Relaxed structures from a DFT study of an O vacancy holding one H in amorphous In-Zn oxide (In:Zn = 1:3)

They can include metastable forms and reference structures, such as a clean host or a free molecule. Learned potentials proposed many of the starting structures, and made any amorphous part.

A periodic cell (HIn18O80Zn54, charge +1), relaxed in r2SCAN:
153
Lattice="12.3486 0 0 0 12.3486 0 0 0 12.3486" pbc="T T T"
O 6.056 6.795 0.126
O 7.327 10.824 0.11
In 0.004 11.544 0.14
O 3.488 5.134 0.207
In 5.803 1.769 0.313
In 7.071 8.678 0.271
In 11.672 2.212 0.407
O 1.034 7.386 0.47
O 7.901 1.312 0.57
O 3.21 2.47 0.605
O 11.463 9.791 0.577
O 4.562 12.328 0.557
O 9.002 8.002 0.914
O 0.942 0.907 0.954
Zn 4.462 6.486 1.179
O 0.468 3.949 1.301
Zn 0.003 5.867 1.255
O 3.422 8.157 1.514
Zn 4.192 3.891 1.609
O 8.135 4.941 1.597
Zn 9.909 9.659 1.616
Zn 9.941 4.089 1.654
O 5.795 2.848 2.141
Zn 1.499 8.293 2.098
Zn 7.092 11.096 2.07
Zn 9.069 1.073 2.178
O 10.56 2.31 2.25
In 1.723 2.517 2.347
Zn 8.961 6.646 2.286
O 9.029 11.435 2.254
O 6.63 9.118 2.406
Zn 3.991 12.027 2.384
Zn 7.42 3.711 2.879
O 10.366 5.348 3.076
O 0.323 6.806 3.124
In 4.694 8.581 3.106
O 4.819 6.278 3.195
O 5.882 12.074 3.171
O 2.715 0.861 3.346
O 3.249 3.748 3.334
O 0.918 9.605 3.32
O 11.788 12.257 3.411
Zn 6.371 1.484 3.525
O 10.004 9.24 3.534
O 3.772 10.437 3.483
Zn 1.205 11.691 3.744
O 8.223 1.935 3.776
Zn 11.405 1.712 3.94
Zn 8.03 8.968 3.92
Zn 10.265 11.23 3.872
In 12.216 5.003 4.134
O 8.18 7.038 4.06
O 0.548 2.999 4.199
Zn 3.328 5.516 4.224
Zn 6.398 6.257 4.332
In 11.74 8.348 4.343
Zn 3.75 2.224 4.489
O 7.416 4.589 4.608
Zn 5.193 11.052 4.7
Zn 9.24 5.363 4.774
Zn 2.354 9.454 4.79
O 3.817 8.159 4.999
O 5.593 2.101 5.182
O 6.716 9.842 5.192
O 1.737 5.308 5.312
O 1.744 11.201 5.555
Zn 8.706 1.572 5.66
O 9.701 11.18 5.714
O 10.676 1.604 5.757
O 10.837 4.828 5.821
Zn 1.536 3.35 5.928
O 0.825 8.565 5.9
O 10.296 7.717 5.99
Zn 5.346 8.709 6.096
O 6.331 6.979 6.19
O 2.976 2.102 6.303
In 6.623 3.644 6.269
Zn 7.873 10.861 6.448
Zn 2.758 0.152 6.543
Zn 5.674 0.728 6.538
Zn 1.48 6.88 6.483
O 4.567 11.516 6.497
Zn 8.197 7.556 6.579
O 4.808 4.5 6.667
Zn 10.213 9.476 6.761
O 7.606 0.393 6.889
Zn 10.826 12.322 6.929
O 8.506 3.148 6.982
Zn 0.852 10.347 7.049
In 10.974 3.135 7.195
Zn 10.618 6.197 7.359
In 4.874 6.357 7.609
O 8.383 9.296 7.56
Zn 3.926 3.091 7.738
O 0.791 3.356 7.766
O 11.395 10.601 7.763
O 8.658 6.182 7.9
O 2.802 6.437 7.904
O 0.088 6.497 7.97
O 4.704 8.637 7.957
O 1.641 12.3 8.104
O 5.378 1.708 8.181
Zn 4.998 10.547 8.22
O 11.105 1.309 8.409
Zn 1.438 5.104 8.581
O 1.494 9.381 8.713
H 6.667 4.007 8.753
Zn 2.991 8.191 8.838
O 10.598 4.407 8.85
Zn 0.013 8.114 8.905
In 7.241 0.793 9.027
In 8.521 4.187 8.95
In 0.744 1.517 9.155
O 6.621 11.095 9.195
Zn 7.631 6.876 9.428
Zn 8.171 9.911 9.43
O 5.731 6.251 9.522
Zn 4.211 1.067 9.62
O 3.731 3.732 9.572
Zn 10.99 10.556 9.72
O 3.999 11.347 9.698
O 8.636 2.127 9.845
In 1.953 11.107 9.865
Zn 10.249 0.892 10.102
Zn 5.514 4.264 10.076
O 9.252 11.477 10.071
O 11.107 8.646 10.196
O 0.033 11.805 10.366
O 2.514 1.32 10.478
O 1.246 5.153 10.53
O 8 8.371 10.613
O 5.887 0.933 10.733
In 11.463 4.623 10.746
O 8.465 5.544 10.701
O 0.22 2.738 10.846
Zn 5.052 7.495 10.825
O 3.131 7.863 10.754
In 2.394 3.446 11.248
In 5.585 11.23 11.201
Zn 9.486 7.207 11.398
O 6.452 3.584 11.639
Zn 2.227 6.419 11.638
Zn 8.391 2.771 11.694
O 5.179 9.277 11.724
Zn 11.923 8.216 11.898
O 11.104 6.277 12.014
O 2.096 10.843 12.032
O 10.582 0.501 12.073
O 10.133 3.562 12.096
Zn 8.823 11.976 12.084
Zn 7.248 5.277 12.246
Zn 3.232 9.274 12.224
Zn 2.718 0.537 12.34

A periodic cell (HIn18O80Zn54, charge +1), relaxed in HSE06:
153
Lattice="12.3486 0 0 0 12.3486 0 0 0 12.3486" pbc="T T T"
O 6.067 6.805 0.135
O 7.323 10.821 0.106
In 0.005 11.539 0.105
O 3.51 5.141 0.213
In 5.846 1.748 0.31
In 7.074 8.684 0.27
In 11.669 2.194 0.403
O 4.558 0.01 0.55
O 1.027 7.374 0.475
O 7.919 1.304 0.555
O 3.128 2.489 0.607
O 11.471 9.801 0.573
O 8.993 7.997 0.922
O 0.916 0.883 0.961
Zn 4.469 6.496 1.19
O 0.43 3.941 1.32
Zn 12.342 5.864 1.257
O 3.418 8.166 1.515
Zn 4.176 3.858 1.589
O 8.147 4.917 1.587
Zn 9.927 9.645 1.624
Zn 9.957 4.068 1.654
O 5.786 2.822 2.123
Zn 1.492 8.285 2.099
Zn 7.097 11.088 2.068
Zn 9.069 1.065 2.174
O 10.564 2.289 2.243
In 1.701 2.523 2.342
Zn 8.949 6.624 2.285
O 9.031 11.426 2.254
O 6.622 9.115 2.402
Zn 4 12.05 2.384
Zn 7.402 3.705 2.865
O 10.366 5.331 3.078
O 0.302 6.8 3.139
In 4.687 8.602 3.091
O 4.816 6.297 3.199
O 5.889 12.076 3.167
O 2.704 0.877 3.331
O 3.237 3.746 3.317
O 0.916 9.595 3.326
Zn 6.375 1.48 3.534
O 10.02 9.238 3.543
O 3.775 10.451 3.463
O 11.785 12.264 3.484
O 8.221 1.939 3.77
Zn 1.204 11.693 3.753
Zn 8.032 8.961 3.913
Zn 10.258 11.225 3.877
Zn 11.4 1.724 3.954
In 12.205 5.003 4.14
O 8.181 7.037 4.057
O 0.542 3.014 4.197
Zn 3.312 5.509 4.19
Zn 6.396 6.273 4.341
In 11.749 8.347 4.349
Zn 3.734 2.228 4.479
O 7.4 4.593 4.588
Zn 5.193 11.045 4.69
Zn 9.234 5.35 4.762
Zn 2.356 9.462 4.784
O 3.84 8.195 4.981
O 5.584 2.115 5.176
O 6.72 9.844 5.189
O 1.73 5.313 5.297
O 1.758 11.202 5.562
Zn 8.703 1.596 5.67
O 9.687 11.203 5.721
O 10.668 1.638 5.779
O 10.836 4.825 5.824
Zn 1.534 3.358 5.926
O 0.83 8.556 5.893
O 10.305 7.737 5.992
Zn 5.354 8.705 6.099
In 6.611 3.662 6.241
O 6.332 6.975 6.207
O 2.975 2.112 6.296
Zn 7.865 10.878 6.445
Zn 5.667 0.751 6.54
Zn 1.484 6.872 6.483
O 4.584 11.526 6.492
Zn 2.763 0.156 6.55
Zn 8.194 7.568 6.616
O 4.826 4.509 6.694
Zn 10.197 9.5 6.755
O 7.592 0.411 6.897
Zn 10.835 12.334 6.922
O 8.469 3.174 6.969
Zn 0.863 10.327 7.039
In 10.999 3.143 7.212
Zn 10.624 6.211 7.337
In 4.881 6.36 7.623
O 8.378 9.313 7.564
Zn 3.935 3.094 7.74
O 11.412 10.608 7.741
O 0.792 3.356 7.767
O 8.672 6.186 7.914
O 2.815 6.442 7.9
O 0.092 6.492 7.968
O 4.72 8.642 7.96
O 1.67 12.321 8.124
O 5.354 1.699 8.195
Zn 5.004 10.557 8.224
O 11.121 1.314 8.412
Zn 1.439 5.112 8.593
O 1.518 9.385 8.708
H 6.675 4.006 8.756
Zn 3.012 8.191 8.844
In 8.521 4.187 8.934
O 10.592 4.382 8.866
Zn 0.043 8.113 8.899
In 7.207 0.81 9.019
In 0.742 1.508 9.168
O 6.625 11.113 9.207
Zn 7.63 6.857 9.448
Zn 8.167 9.913 9.44
O 5.728 6.248 9.524
Zn 4.202 1.041 9.637
O 3.716 3.738 9.578
Zn 11.014 10.55 9.701
O 4.002 11.334 9.713
O 8.619 2.113 9.824
In 1.96 11.106 9.856
Zn 10.231 0.88 10.083
Zn 5.502 4.26 10.089
O 9.279 11.448 10.081
O 11.147 8.649 10.187
O 0.051 11.806 10.35
O 2.508 1.33 10.481
O 1.238 5.144 10.541
O 7.999 8.363 10.62
O 5.888 0.925 10.737
O 8.459 5.522 10.705
O 0.221 2.734 10.85
In 11.461 4.607 10.752
Zn 5.059 7.492 10.841
O 3.14 7.85 10.758
In 2.38 3.441 11.234
In 5.587 11.231 11.205
Zn 9.469 7.179 11.419
O 6.45 3.571 11.646
Zn 8.401 2.767 11.673
Zn 2.233 6.409 11.652
O 5.188 9.286 11.728
Zn 11.919 8.214 11.901
O 11.102 6.266 12.002
O 2.095 10.841 12.011
O 10.594 0.496 12.055
O 10.144 3.546 12.09
Zn 8.832 11.963 12.068
Zn 3.237 9.273 12.214
Zn 2.701 0.549 12.339
Zn 7.237 5.268 12.251

A periodic cell (In18O81Zn54), relaxed in r2SCAN:
153
Lattice="12.3486 0 0 0 12.3486 0 0 0 12.3486" pbc="T T T"
Zn 2.715 0.559 0
O 7.331 10.847 0.14
In 12.338 11.571 0.148
O 3.487 5.155 0.22
O 6.034 6.828 0.218
In 5.785 1.81 0.292
In 7.069 8.696 0.327
In 11.665 2.243 0.388
O 7.895 1.364 0.519
O 0.998 7.403 0.501
O 4.565 0.007 0.573
O 3.209 2.494 0.61
O 11.421 9.825 0.559
O 0.929 0.938 0.948
O 8.996 7.989 0.968
O 0.466 3.966 1.298
Zn 12.324 5.873 1.26
Zn 4.451 6.457 1.279
Zn 4.17 3.903 1.641
Zn 9.922 4.091 1.644
O 8.115 4.946 1.587
O 3.406 8.137 1.572
Zn 9.91 9.656 1.648
Zn 9.043 1.097 2.142
O 5.798 2.86 2.132
Zn 7.096 11.102 2.11
O 10.55 2.31 2.228
Zn 1.49 8.254 2.158
Zn 8.96 6.626 2.337
O 9.028 11.46 2.261
In 1.711 2.522 2.355
Zn 4.001 12.002 2.389
O 6.638 9.128 2.46
Zn 7.412 3.725 2.887
O 10.354 5.306 3.096
O 0.264 6.829 3.131
In 4.701 8.538 3.164
O 5.881 12.073 3.21
O 2.693 0.826 3.324
O 4.845 6.258 3.275
O 3.258 3.699 3.359
O 0.915 9.605 3.351
O 11.786 12.252 3.392
Zn 6.362 1.496 3.523
O 3.782 10.419 3.48
O 10.004 9.26 3.564
Zn 1.2 11.681 3.748
O 8.218 1.942 3.757
Zn 11.397 1.711 3.916
Zn 10.254 11.253 3.886
Zn 8.041 8.966 3.969
O 8.222 7.035 4.12
O 0.534 2.994 4.182
In 12.242 5.019 4.15
Zn 6.433 6.271 4.378
In 11.741 8.361 4.393
Zn 3.735 2.151 4.479
O 7.417 4.577 4.624
Zn 3.567 5.256 4.571
Zn 5.195 10.998 4.721
Zn 9.249 5.3 4.817
Zn 2.373 9.457 4.81
O 3.862 8.215 5.071
O 5.59 2.103 5.189
O 6.731 9.828 5.243
O 1.713 5.265 5.348
O 1.732 11.202 5.568
Zn 8.714 1.623 5.653
O 10.701 1.606 5.743
O 9.691 11.206 5.727
O 10.871 4.869 5.842
Zn 1.488 3.326 5.945
O 0.872 8.53 5.918
O 10.344 7.766 6.042
Zn 5.378 8.663 6.199
O 2.939 2.071 6.269
In 6.574 3.674 6.289
O 4.568 4.583 6.258
O 6.386 6.947 6.257
Zn 5.66 0.713 6.512
Zn 1.556 6.844 6.505
Zn 7.871 10.896 6.474
O 4.564 11.499 6.511
Zn 2.757 0.134 6.566
Zn 8.239 7.584 6.628
Zn 10.222 9.522 6.805
Zn 10.848 0.001 6.916
O 7.59 0.439 6.894
O 8.618 3.205 6.907
Zn 0.879 10.293 7.053
In 10.949 3.148 7.201
Zn 10.695 6.23 7.399
Zn 3.918 3.13 7.63
O 8.398 9.347 7.597
In 5.001 6.155 7.668
O 0.789 3.334 7.794
O 11.438 10.654 7.754
O 2.914 6.431 7.915
O 8.753 6.311 7.997
O 0.183 6.457 8.005
O 4.803 8.663 8.045
O 5.263 1.678 8.151
O 1.701 12.309 8.161
O 6.434 4.317 8.284
Zn 5.016 10.563 8.252
O 11.094 1.32 8.421
Zn 1.594 5.061 8.619
O 1.57 9.358 8.692
O 10.589 4.435 8.849
Zn 3.097 8.168 8.844
In 8.486 4.267 8.851
Zn 0.112 8.071 8.934
In 7.16 0.861 9.013
In 0.739 1.511 9.173
O 6.635 11.139 9.233
O 3.597 3.852 9.438
Zn 7.579 6.908 9.477
Zn 8.178 9.931 9.471
Zn 4.145 1.025 9.589
O 5.677 6.357 9.654
Zn 11.026 10.587 9.712
O 3.998 11.332 9.744
O 8.57 2.197 9.79
In 1.956 11.055 9.888
Zn 5.419 4.304 10.031
Zn 10.18 0.931 10.078
O 9.285 11.473 10.096
O 11.208 8.697 10.167
O 0.069 11.827 10.378
O 2.517 1.379 10.508
O 1.248 5.187 10.564
O 5.833 0.962 10.722
In 11.47 4.649 10.717
O 8.395 5.516 10.711
O 8.017 8.392 10.675
O 0.215 2.765 10.842
O 3.08 7.935 10.801
Zn 4.997 7.563 10.931
In 5.588 11.255 11.233
In 2.385 3.475 11.252
Zn 9.419 7.14 11.466
Zn 8.369 2.848 11.642
O 6.379 3.615 11.578
Zn 2.22 6.457 11.679
O 5.161 9.324 11.827
Zn 11.899 8.236 11.899
O 10.575 0.538 12.046
O 11.086 6.297 11.999
O 10.126 3.593 12.08
O 2.087 10.869 12.073
Zn 8.828 11.991 12.085
Zn 7.162 5.285 12.255
Zn 3.208 9.3 12.315

A periodic cell (HIn18O80Zn54, charge -1), relaxed in r2SCAN:
153
Lattice="12.3486 0 0 0 12.3486 0 0 0 12.3486" pbc="T T T"
O 6.088 6.85 0.035
O 7.34 10.859 0.119
In 0.005 11.595 0.211
In 7.112 8.711 0.285
In 5.717 1.872 0.356
O 3.333 5.243 0.397
O 1.034 7.446 0.439
In 11.566 2.284 0.509
O 4.514 12.337 0.533
O 7.835 1.341 0.62
O 3.425 2.513 0.558
O 11.507 9.818 0.669
O 0.948 1.032 0.916
O 9.015 7.995 1.016
Zn 4.497 6.586 1.077
Zn 0 5.892 1.19
O 0.357 3.986 1.47
O 3.427 8.207 1.54
O 8.053 5.199 1.57
Zn 9.902 9.677 1.639
Zn 4.053 3.985 1.715
Zn 9.645 4.069 1.812
Zn 1.498 8.294 2.088
Zn 7.041 11.255 2.064
Zn 8.997 1.059 2.229
O 5.744 3.001 2.188
O 10.455 2.339 2.33
O 8.998 11.397 2.292
In 1.656 2.51 2.38
O 6.645 9.258 2.377
Zn 3.993 12.025 2.352
Zn 8.931 6.715 2.575
Zn 6.594 4.679 2.666
O 5.056 6.147 2.966
O 0.193 6.807 3.049
In 4.785 8.594 3.063
O 5.859 12.327 3.136
O 2.657 0.804 3.302
O 10.178 5.24 3.291
O 0.98 9.601 3.342
O 3.164 3.657 3.404
O 11.797 12.263 3.398
Zn 6.528 1.788 3.528
O 3.86 10.459 3.486
O 10.042 9.26 3.565
Zn 1.198 11.667 3.779
Zn 8.024 9.148 3.906
Zn 10.242 11.267 3.886
O 8.329 1.57 3.986
Zn 11.325 1.696 3.975
In 12.162 4.967 4.046
O 0.499 2.955 4.215
O 8.027 7.26 4.234
Zn 3.46 5.388 4.336
In 11.784 8.358 4.346
Zn 3.762 2.056 4.413
O 7.346 4.577 4.472
Zn 5.276 11.186 4.639
Zn 6.306 6.388 4.66
Zn 2.47 9.434 4.765
O 3.984 8.156 4.937
Zn 9.194 4.593 4.966
O 5.547 2.101 5.246
O 1.656 5.304 5.249
O 6.755 10.008 5.211
O 4.862 5.262 5.6
O 1.771 11.155 5.581
Zn 8.719 1.6 5.833
O 10.703 1.623 5.814
O 9.783 11.174 5.755
Zn 1.558 3.392 5.871
O 10.944 4.714 5.882
O 0.957 8.511 5.861
O 10.463 7.756 6.007
O 2.906 2.026 6.207
In 6.377 3.827 6.174
Zn 5.416 8.825 6.157
Zn 8.388 7.542 6.385
Zn 1.488 6.803 6.494
O 6.461 7.207 6.477
Zn 7.961 10.876 6.512
O 4.619 11.53 6.482
Zn 2.806 0.063 6.596
Zn 5.84 0.68 6.552
O 8.401 3.395 6.734
Zn 10.283 9.489 6.809
Zn 10.896 12.316 6.943
Zn 0.901 10.21 7.024
O 7.709 0.396 7.063
In 11.197 3.082 7.251
Zn 10.691 6.168 7.296
Zn 4.004 2.756 7.544
In 4.861 6.304 7.522
O 8.481 9.312 7.599
O 0.95 3.348 7.801
O 8.778 6.232 7.844
O 11.495 10.602 7.792
O 5.125 4.192 7.93
O 2.801 6.366 7.933
O 4.578 8.723 7.932
O 0.114 6.518 8.02
O 5.326 1.468 8.237
O 1.778 12.34 8.213
Zn 4.976 10.582 8.268
O 11.222 1.257 8.386
Zn 1.395 5.109 8.659
O 1.485 9.333 8.735
In 8.602 4.25 8.828
O 10.666 4.394 8.813
Zn 2.98 8.129 8.852
Zn 12.286 8.133 8.937
H 6.968 3.747 9.105
In 7.349 0.724 9.179
In 0.819 1.547 9.247
Zn 7.716 6.962 9.338
O 6.602 11.053 9.267
O 5.816 6.346 9.46
Zn 8.213 9.936 9.457
Zn 4.201 0.943 9.681
Zn 10.968 10.7 9.719
O 3.964 11.304 9.798
O 8.747 2.127 9.881
Zn 5.559 4.32 9.939
In 1.907 11.032 9.896
O 9.225 11.61 10.054
Zn 10.434 1.118 10.227
O 11.12 8.796 10.224
O 0.048 11.866 10.426
O 2.564 1.564 10.488
O 1.261 4.925 10.598
O 8.575 5.627 10.636
O 8.055 8.408 10.646
Zn 5.095 7.557 10.749
O 5.911 0.946 10.794
O 11.988 2.507 10.752
In 11.38 4.563 10.786
O 3.131 7.812 10.775
In 3.156 3.698 11.075
In 5.583 11.242 11.269
Zn 9.477 7.201 11.503
O 6.465 3.645 11.646
Zn 2.126 6.383 11.603
Zn 8.329 2.799 11.686
O 5.17 9.285 11.752
O 11.169 6.312 11.946
Zn 11.917 8.3 11.9
Zn 7.315 5.358 12.116
O 2.068 10.855 12.058
Zn 8.807 12.044 12.076
O 10.571 0.468 12.246
O 10.01 3.652 12.248
Zn 3.218 9.275 12.221
Zn 2.709 0.681 12.312

A periodic cell (HIn18O80Zn54, charge -1), relaxed in HSE06:
153
Lattice="12.3486 0 0 0 12.3486 0 0 0 12.3486" pbc="T T T"
O 6.093 6.859 0.044
O 7.344 10.852 0.112
In 0.026 11.591 0.181
In 5.726 1.886 0.333
In 7.118 8.714 0.279
O 3.565 2.508 0.426
O 3.36 5.229 0.36
In 11.569 2.266 0.492
O 1.032 7.403 0.467
O 4.513 12.319 0.535
O 7.834 1.327 0.606
O 11.528 9.829 0.679
O 0.962 1.029 0.932
O 9.009 7.998 1.025
Zn 4.496 6.575 1.085
Zn 12.343 5.86 1.215
O 0.367 3.944 1.449
O 3.429 8.21 1.535
O 8.056 5.184 1.572
Zn 9.921 9.67 1.649
Zn 4.001 3.93 1.679
Zn 9.651 4.052 1.813
Zn 7.042 11.259 2.047
Zn 1.498 8.289 2.088
Zn 9.005 1.049 2.212
O 5.73 2.989 2.179
O 10.473 2.319 2.314
O 8.995 11.388 2.308
O 6.634 9.26 2.365
Zn 4.001 12.055 2.36
In 1.551 2.484 2.468
Zn 6.574 4.666 2.646
Zn 8.91 6.691 2.59
O 5.044 6.134 2.956
In 4.774 8.634 3.037
O 0.161 6.79 3.077
O 5.868 12.323 3.142
O 2.645 0.824 3.311
O 10.166 5.204 3.316
O 3.11 3.646 3.365
O 0.983 9.587 3.351
Zn 6.538 1.782 3.513
O 3.851 10.478 3.478
O 11.797 12.283 3.484
O 10.062 9.267 3.577
Zn 1.194 11.656 3.803
Zn 8.018 9.155 3.89
Zn 10.237 11.265 3.901
O 8.348 1.614 3.97
Zn 11.265 1.71 4.01
In 12.127 4.99 4.111
O 8.018 7.277 4.238
O 0.448 2.977 4.257
Zn 3.449 5.374 4.302
Zn 3.753 2.087 4.414
In 11.792 8.361 4.353
O 7.319 4.606 4.451
Zn 6.28 6.398 4.641
Zn 5.273 11.179 4.638
Zn 2.48 9.438 4.768
O 4.016 8.182 4.904
Zn 9.17 4.558 4.982
O 5.546 2.115 5.222
O 1.648 5.305 5.247
O 6.755 10.011 5.21
O 4.824 5.263 5.59
O 1.786 11.153 5.598
Zn 8.69 1.613 5.835
O 9.762 11.195 5.771
O 10.667 1.65 5.853
Zn 1.552 3.403 5.893
O 10.936 4.714 5.915
O 0.968 8.502 5.854
O 10.475 7.775 6.004
In 6.356 3.846 6.127
O 2.924 2.062 6.221
Zn 5.429 8.814 6.155
Zn 8.375 7.545 6.381
Zn 1.499 6.799 6.5
O 6.449 7.181 6.47
Zn 7.942 10.896 6.518
O 4.624 11.549 6.478
Zn 2.806 0.084 6.6
Zn 5.805 0.721 6.554
O 8.374 3.436 6.699
Zn 10.255 9.506 6.809
Zn 0.908 10.19 7.02
Zn 10.894 12.317 6.952
O 7.673 0.42 7.061
In 11.197 3.085 7.281
Zn 10.698 6.192 7.285
In 4.864 6.288 7.513
Zn 3.995 2.796 7.599
O 8.46 9.32 7.597
O 0.938 3.349 7.811
O 8.79 6.252 7.85
O 11.506 10.588 7.781
O 5.19 4.202 7.894
O 2.818 6.37 7.933
O 4.599 8.744 7.927
O 0.121 6.516 8.019
O 1.808 0.015 8.233
O 5.291 1.474 8.253
Zn 4.983 10.602 8.271
O 11.244 1.254 8.387
Zn 1.396 5.114 8.67
O 1.516 9.339 8.735
In 8.595 4.292 8.803
O 10.647 4.375 8.837
Zn 3.015 8.135 8.853
Zn 12.335 8.128 8.948
H 7.011 3.68 9.085
In 7.286 0.771 9.162
In 0.814 1.543 9.258
Zn 7.718 6.983 9.344
O 6.612 11.091 9.272
O 5.82 6.354 9.447
Zn 8.211 9.958 9.463
Zn 4.177 0.92 9.701
Zn 11.004 10.66 9.721
O 3.97 11.289 9.814
O 8.738 2.075 9.871
Zn 5.597 4.338 9.918
In 1.918 11.038 9.89
O 9.281 11.561 10.077
Zn 10.428 1.083 10.211
O 11.166 8.765 10.241
O 0.065 11.861 10.415
O 2.54 1.57 10.484
O 1.248 4.921 10.601
O 8.568 5.637 10.629
O 8.062 8.419 10.65
O 5.894 0.942 10.796
O 11.979 2.498 10.75
In 11.378 4.548 10.797
Zn 5.101 7.545 10.762
O 3.139 7.798 10.774
In 3.177 3.702 11.012
In 5.589 11.247 11.278
Zn 9.478 7.191 11.513
O 6.496 3.647 11.624
Zn 2.133 6.368 11.612
Zn 8.339 2.782 11.662
O 5.186 9.29 11.742
Zn 11.924 8.286 11.937
O 11.164 6.287 11.963
O 2.058 10.831 12.035
Zn 8.814 12.037 12.047
Zn 7.316 5.359 12.12
O 10.015 3.636 12.245
Zn 3.235 9.272 12.203
O 10.593 0.45 12.257
Zn 2.724 0.719 12.321

A periodic cell (HIn18O80Zn54, charge +1), relaxed in r2SCAN:
153
Lattice="12.3486 0 0 0 12.3486 0 0 0 12.3486" pbc="T T T"
O 3.711 5.104 0.031
Zn 2.738 0.461 0.069
O 6.156 6.784 0.102
O 7.325 10.823 0.124
In 12.345 11.534 0.104
In 11.637 2.183 0.348
In 7.126 8.675 0.328
In 5.799 1.739 0.351
O 1 7.218 0.541
O 7.915 1.328 0.562
O 3.274 2.437 0.609
O 11.528 9.761 0.59
O 4.586 12.28 0.604
O 0.923 0.898 0.94
O 0.677 3.845 0.937
O 9.08 8.014 0.922
Zn 12.202 5.741 1.118
Zn 4.556 6.458 1.159
O 3.437 8.098 1.491
Zn 4.22 3.879 1.621
Zn 9.901 4.053 1.571
O 8.18 4.96 1.602
Zn 9.974 9.644 1.641
Zn 1.527 8.196 2.144
Zn 7.146 11.069 2.096
Zn 9.077 1.089 2.176
O 10.572 2.345 2.207
O 5.82 2.844 2.17
O 9.072 11.456 2.212
In 1.727 2.513 2.311
Zn 9.149 6.632 2.288
O 6.692 9.093 2.447
Zn 4.035 12.01 2.445
O 10.821 5.483 2.505
Zn 7.457 3.727 2.889
O 4.882 6.261 3.118
In 4.731 8.564 3.058
O 5.943 12.044 3.206
O 2.731 0.877 3.316
O 3.217 3.834 3.302
O 0.985 9.672 3.259
O 0.601 6.914 3.391
O 11.767 12.326 3.438
Zn 6.397 1.471 3.517
O 3.855 10.406 3.528
O 10.055 9.269 3.557
Zn 1.177 11.714 3.711
O 8.24 1.95 3.781
Zn 11.388 1.785 3.938
Zn 10.262 11.26 3.859
O 8.29 6.971 4.01
Zn 8.114 8.899 4.009
O 0.548 3.068 4.117
In 12.235 5.105 4.115
Zn 3.277 5.707 4.176
Zn 6.454 6.293 4.262
Zn 3.714 2.268 4.441
In 11.883 8.457 4.378
O 7.388 4.597 4.605
Zn 5.289 11.024 4.741
Zn 2.405 9.503 4.764
O 3.743 8.014 4.871
O 5.532 2.067 5.136
O 6.721 9.729 5.25
Zn 9.019 5.608 5.301
O 1.778 5.32 5.363
O 1.749 11.255 5.508
Zn 8.637 1.591 5.697
O 10.603 1.666 5.739
O 10.842 4.796 5.687
O 9.664 11.201 5.687
Zn 1.617 3.414 5.872
O 10.57 7.749 5.902
Zn 5.212 8.619 6.026
O 0.99 8.659 5.962
O 6.205 6.901 6.148
In 6.443 3.668 6.156
O 2.99 2.117 6.286
Zn 2.773 0.175 6.494
Zn 1.537 6.925 6.488
Zn 7.863 10.838 6.453
O 4.574 11.505 6.492
Zn 5.62 0.756 6.562
Zn 10.241 9.451 6.672
O 7.553 0.361 6.869
O 4.761 4.471 6.905
Zn 10.771 12.327 6.892
O 8.173 3.076 7.078
In 11.132 3.146 7.123
Zn 0.898 10.404 7.07
Zn 10.757 6.252 7.204
Zn 7.793 7.585 7.189
O 8.78 5.924 7.309
O 8.506 9.342 7.588
O 0.853 3.337 7.733
In 4.849 6.367 7.723
O 11.394 10.618 7.707
Zn 3.853 3.047 7.852
O 4.556 8.656 7.878
O 2.781 6.43 7.972
O 0.124 6.513 7.992
O 1.678 12.263 8.072
O 5.344 1.704 8.223
Zn 4.975 10.537 8.217
O 11.088 1.309 8.356
H 6.724 7.758 8.499
Zn 1.451 5.085 8.593
O 10.643 4.403 8.73
In 8.583 4.217 8.783
O 1.455 9.415 8.778
Zn 12.338 8.142 8.904
Zn 2.918 8.197 8.877
In 7.196 0.795 9.006
In 0.728 1.431 9.115
O 6.616 11.068 9.188
Zn 8.183 9.924 9.449
Zn 10.985 10.598 9.649
Zn 4.181 1.151 9.745
O 3.568 3.467 9.738
O 5.412 6.049 9.731
Zn 7.296 6.884 9.704
O 4.026 11.336 9.725
O 8.583 2.185 9.773
In 1.988 11.137 9.9
O 9.238 11.515 10.05
Zn 10.207 0.933 10.055
O 11.113 8.7 10.229
O 0.031 11.798 10.334
O 1.219 5.095 10.537
O 8.323 5.466 10.452
O 2.413 1.147 10.551
In 11.43 4.604 10.642
O 0.097 2.663 10.728
Zn 4.928 4.424 10.727
O 8.052 8.417 10.702
O 5.895 0.915 10.765
O 3.037 7.877 10.808
Zn 4.949 7.506 10.922
In 5.595 11.204 11.204
Zn 9.622 7.467 11.305
In 2.13 3.298 11.37
Zn 8.334 2.755 11.626
Zn 2.216 6.345 11.643
O 6.401 3.584 11.699
O 11.072 6.31 11.786
O 5.183 9.253 11.778
Zn 12.036 8.214 11.901
O 10.57 0.487 12.031
O 10.098 3.556 12.002
O 2.083 10.821 12.067
Zn 8.817 11.974 12.086
Zn 7.332 5.236 12.22
Zn 3.218 9.283 12.269
